Relaxed crystal structures

FeCoNi2 (Pmmn), relaxed in r2SCAN:
{"group": "Pmmn", "origin": 2, "cell": {"a": 4.041, "b": 4.924, "c": 4.354}, "sites": [["Fe", "2a", 0.25, 0.25, 0.161], ["Co", "2b", 0.25, 0.75, 0.1673], ["Ni", "4e", 0.25, 0.001, 0.662]]}

FeCoNi2 (F-43m), relaxed in r2SCAN:
{"group": "F-43m", "cell": {"a": 5.605}, "sites": [["Fe", "4a", 0, 0, 0], ["Ni", "4b", 0.5, 0.5, 0.5], ["Co", "4c", 0.25, 0.25, 0.25], ["Ni", "4d", 0.75, 0.75, 0.75]]}
